Relaxed structures from a DFT study of one K atom on free-standing graphene with a divacancy whose 4 rim atoms are replaced by N and O in turn

They can include metastable forms and reference structures, such as a clean host or a free molecule. Learned potentials proposed many of the starting structures, and made any amorphous part.

A slab (C66KN2O2), relaxed in r2SCAN+rVV10:
71
Lattice="14.7285 0 0 -7.3642 12.7552 0 0 0 14" pbc="T T F"
C 6.761 1.77 6.049
C 5.532 2.485 6.043
C 3.073 3.912 6.034
C 5.531 3.899 6.034
C 1.853 4.623 6.039
C 4.306 4.611 6.025
C 6.76 4.6 6.04
C 1.838 6.035 6.031
C 4.296 6.021 6.02
C 6.75 6.011 6.039
C 0.611 6.745 6.042
C 3.066 6.734 6.021
C 5.523 6.721 6.028
C 3.055 8.145 6.024
C 5.508 8.133 6.037
C 0.601 8.155 6.042
C 4.288 8.843 6.032
C 1.831 8.856 6.034
C 1.83 10.271 6.043
C 0.6 10.986 6.05
C 9.224 0.344 6.06
C 11.726 0.276 6.114
C 4.275 0.375 6.067
C 6.745 0.356 6.053
C 11.747 1.732 6.117
C 1.846 1.768 6.102
C 4.295 1.789 6.053
C 9.242 1.76 6.071
C 0.631 2.522 6.102
C 3.068 2.504 6.054
C 8.004 2.472 6.057
C 10.489 2.452 6.089
C 12.935 2.499 6.115
C -1.821 3.901 6.085
C 0.628 3.914 6.067
C 7.993 3.887 6.054
C 10.459 3.874 6.077
C -0.604 4.63 6.07
C 9.222 4.591 6.063
C 11.67 4.601 6.075
C -3.068 6.024 6.067
C -0.617 6.033 6.057
C 9.213 6.01 6.061
C -1.851 6.746 6.063
C 7.978 6.722 6.053
C 10.429 6.732 6.067
C 7.965 8.126 6.066
C -4.309 8.154 6.074
C -1.86 8.164 6.065
C 6.733 8.841 6.063
C -3.097 8.881 6.077
C -0.632 8.869 6.056
C 9.182 8.854 6.082
C 6.73 10.233 6.099
C -5.574 10.257 6.112
C -3.128 10.304 6.09
C -0.643 10.284 6.058
C 4.293 10.252 6.053
C -4.385 11.024 6.117
C -1.88 10.995 6.071
C 3.066 10.967 6.052
C 5.516 10.988 6.1
C -1.863 12.412 6.061
C 0.617 12.4 6.053
C 3.086 12.381 6.066
C -4.365 12.48 6.114
N 1.846 0.413 6.164
O -0.575 1.846 6.156
O 7.936 10.91 6.153
N 5.516 12.343 6.163
K -0.001 -0.001 7.98
